Relaxed surfaces of AcOI (P4/nmm)

Miller indices refer to the conventional cell with roughly a = 4.3 Å, c = 9.0 Å. A slab's termination, or an adsorbate's site, needn't be the most stable one. Unless it was free, the lattice is the bulk crystal's, which may come from another functional.

A (001) slab (4 Ac, 4 I and 4 O atoms), relaxed in r2SCAN+rVV10:
12
Lattice="4.304 0 0 0 4.304 0 0 0 31.0025" pbc="T T F"
I 3.228 3.228 7.862
Ac 1.076 1.076 9.754
O 3.228 1.076 10.992
O 1.076 3.228 10.992
Ac 3.228 3.228 12.232
I 1.076 1.076 14.085
I 3.228 3.228 16.917
Ac 1.076 1.076 18.77
O 3.228 1.076 20.01
O 1.076 3.228 20.01
Ac 3.228 3.228 21.249
I 1.076 1.076 23.14

A (001) slab (6 Ac, 6 I and 6 O atoms), relaxed in r2SCAN+rVV10 with the first 6 atoms held:
18
Lattice="4.304 0 0 0 4.304 0 0 0 40.0182" pbc="T T F"
I 3.228 3.228 16.916
Ac 1.076 1.076 18.77
O 3.228 1.076 20.009
O 1.076 3.228 20.009
Ac 3.228 3.228 21.248
I 1.076 1.076 23.103
I 3.228 3.228 7.862
Ac 1.076 1.076 9.754
O 3.228 1.076 10.992
O 1.076 3.228 10.992
Ac 3.228 3.228 12.232
I 1.076 1.076 14.085
I 3.228 3.228 25.933
Ac 1.076 1.076 27.786
O 3.228 1.076 29.026
O 1.076 3.228 29.026
Ac 3.228 3.228 30.265
I 1.076 1.076 32.156
